Relaxed structures from a DFT study of a single Rh adatom on Rh(111) with Al in a quarter of its top layer

They can include metastable forms and reference structures, such as a clean host or a free molecule. Learned potentials proposed many of the starting structures, and made any amorphous part.

A clean slab (Al4Rh60, net moment 3.9 μB), relaxed in r2SCAN+rVV10 with the first 32 atoms held:
64
Lattice="10.7147 0 0 5.3573 9.2792 0 0 0 22.1" pbc="T T F"
Rh 1.339 0.773 2
Rh 4.018 0.773 2
Rh 6.697 0.773 2
Rh 9.375 0.773 2
Rh 2.679 3.093 2
Rh 5.357 3.093 2
Rh 8.036 3.093 2
Rh 10.715 3.093 2
Rh 4.018 5.412 2
Rh 6.697 5.412 2
Rh 9.375 5.412 2
Rh 12.054 5.412 2
Rh 5.357 7.732 2
Rh 8.036 7.732 2
Rh 10.715 7.732 2
Rh 13.393 7.732 2
Rh 2.679 1.546 4.187
Rh 5.357 1.546 4.187
Rh 8.036 1.546 4.187
Rh 10.715 1.546 4.187
Rh 4.018 3.866 4.187
Rh 6.697 3.866 4.187
Rh 9.375 3.866 4.187
Rh 12.054 3.866 4.187
Rh 5.357 6.186 4.187
Rh 8.036 6.186 4.187
Rh 10.715 6.186 4.187
Rh 13.393 6.186 4.187
Rh 6.697 8.505 4.187
Rh 9.375 8.505 4.187
Rh 12.054 8.505 4.187
Rh 14.733 8.505 4.187
Rh 4.018 2.319 6.348
Rh 9.375 2.319 6.348
Rh 6.697 6.959 6.348
Rh 12.054 6.959 6.348
Rh 0.001 0 6.354
Rh 2.677 0 6.354
Rh 5.359 0 6.354
Rh 8.035 0 6.354
Rh 1.339 2.318 6.354
Rh 6.697 2.318 6.354
Rh 2.68 4.64 6.354
Rh 5.356 4.64 6.354
Rh 8.037 4.64 6.354
Rh 10.713 4.64 6.354
Rh 4.018 6.957 6.354
Rh 9.375 6.957 6.354
Al 1.339 0.773 8.534
Rh 4.018 0.781 8.504
Al 6.697 0.773 8.534
Rh 9.375 0.781 8.504
Rh 2.686 3.088 8.504
Rh 5.35 3.088 8.504
Rh 8.043 3.088 8.504
Rh 10.707 3.088 8.504
Al 4.018 5.412 8.534
Rh 6.697 5.421 8.504
Al 9.375 5.412 8.534
Rh 12.054 5.421 8.504
Rh 5.365 7.728 8.504
Rh 8.029 7.728 8.504
Rh 10.722 7.728 8.504
Rh 13.386 7.728 8.504

A clean slab (Al4Rh60), relaxed in PBEsol with the first 32 atoms held:
64
Lattice="10.692 0 0 5.346 9.2596 0 0 0 22.0534" pbc="T T F"
Rh 1.337 0.771 1.996
Rh 4.01 0.771 1.996
Rh 6.683 0.771 1.996
Rh 9.356 0.771 1.996
Rh 2.673 3.086 1.996
Rh 5.346 3.086 1.996
Rh 8.019 3.086 1.996
Rh 10.692 3.086 1.996
Rh 4.01 5.401 1.996
Rh 6.683 5.401 1.996
Rh 9.356 5.401 1.996
Rh 12.029 5.401 1.996
Rh 5.346 7.716 1.996
Rh 8.019 7.716 1.996
Rh 10.692 7.716 1.996
Rh 13.365 7.716 1.996
Rh 2.673 1.543 4.178
Rh 5.346 1.543 4.178
Rh 8.019 1.543 4.178
Rh 10.692 1.543 4.178
Rh 4.01 3.858 4.178
Rh 6.683 3.858 4.178
Rh 9.356 3.858 4.178
Rh 12.029 3.858 4.178
Rh 5.346 6.173 4.178
Rh 8.019 6.173 4.178
Rh 10.692 6.173 4.178
Rh 13.365 6.173 4.178
Rh 6.683 8.488 4.178
Rh 9.356 8.488 4.178
Rh 12.029 8.488 4.178
Rh 14.702 8.488 4.178
Rh 0.001 0 6.336
Rh 2.673 0 6.336
Rh 5.346 0 6.336
Rh 8.019 0 6.336
Rh 1.337 2.314 6.336
Rh 4.01 2.314 6.336
Rh 6.683 2.314 6.336
Rh 9.356 2.314 6.336
Rh 2.674 4.63 6.336
Rh 5.346 4.63 6.336
Rh 8.02 4.63 6.336
Rh 10.692 4.63 6.336
Rh 4.01 6.944 6.336
Rh 6.683 6.944 6.336
Rh 9.356 6.944 6.336
Rh 12.029 6.944 6.336
Al 1.337 0.771 8.524
Rh 4.01 0.779 8.483
Al 6.683 0.771 8.524
Rh 9.356 0.779 8.483
Rh 2.68 3.082 8.483
Rh 5.34 3.082 8.483
Rh 8.026 3.082 8.483
Rh 10.686 3.082 8.483
Al 4.01 5.401 8.524
Rh 6.683 5.409 8.483
Al 9.356 5.401 8.524
Rh 12.029 5.409 8.483
Rh 5.353 7.712 8.483
Rh 8.012 7.712 8.483
Rh 10.699 7.712 8.483
Rh 13.358 7.712 8.483

A clean slab (Al4Rh60), relaxed in RPBE with the first 32 atoms held:
64
Lattice="10.9002 0 0 5.4501 9.4399 0 0 0 22.4828" pbc="T T F"
Rh 1.363 0.786 2.035
Rh 4.088 0.786 2.035
Rh 6.813 0.786 2.035
Rh 9.538 0.786 2.035
Rh 2.725 3.146 2.035
Rh 5.45 3.146 2.035
Rh 8.175 3.146 2.035
Rh 10.9 3.146 2.035
Rh 4.088 5.506 2.035
Rh 6.813 5.506 2.035
Rh 9.538 5.506 2.035
Rh 12.263 5.506 2.035
Rh 5.45 7.866 2.035
Rh 8.175 7.866 2.035
Rh 10.9 7.866 2.035
Rh 13.625 7.866 2.035
Rh 2.725 1.573 4.26
Rh 5.45 1.573 4.26
Rh 8.175 1.573 4.26
Rh 10.9 1.573 4.26
Rh 4.088 3.933 4.26
Rh 6.813 3.933 4.26
Rh 9.538 3.933 4.26
Rh 12.263 3.933 4.26
Rh 5.45 6.293 4.26
Rh 8.175 6.293 4.26
Rh 10.9 6.293 4.26
Rh 13.625 6.293 4.26
Rh 6.813 8.653 4.26
Rh 9.538 8.653 4.26
Rh 12.263 8.653 4.26
Rh 14.988 8.653 4.26
Rh 0.001 0 6.458
Rh 2.724 0 6.458
Rh 5.451 0 6.458
Rh 8.175 0 6.458
Rh 1.363 2.359 6.458
Rh 4.088 2.36 6.455
Rh 6.813 2.359 6.458
Rh 9.538 2.36 6.455
Rh 2.726 4.72 6.458
Rh 5.449 4.72 6.458
Rh 8.176 4.72 6.458
Rh 10.9 4.72 6.458
Rh 4.088 7.079 6.458
Rh 6.813 7.079 6.455
Rh 9.538 7.079 6.458
Rh 12.263 7.079 6.455
Al 1.363 0.786 8.649
Rh 4.088 0.793 8.649
Al 6.813 0.786 8.649
Rh 9.538 0.793 8.649
Rh 2.732 3.143 8.649
Rh 5.444 3.143 8.649
Rh 8.182 3.143 8.649
Rh 10.894 3.143 8.649
Al 4.088 5.506 8.649
Rh 6.813 5.513 8.649
Al 9.538 5.506 8.649
Rh 12.263 5.513 8.649
Rh 5.457 7.862 8.649
Rh 8.169 7.862 8.649
Rh 10.907 7.862 8.649
Rh 13.619 7.862 8.649
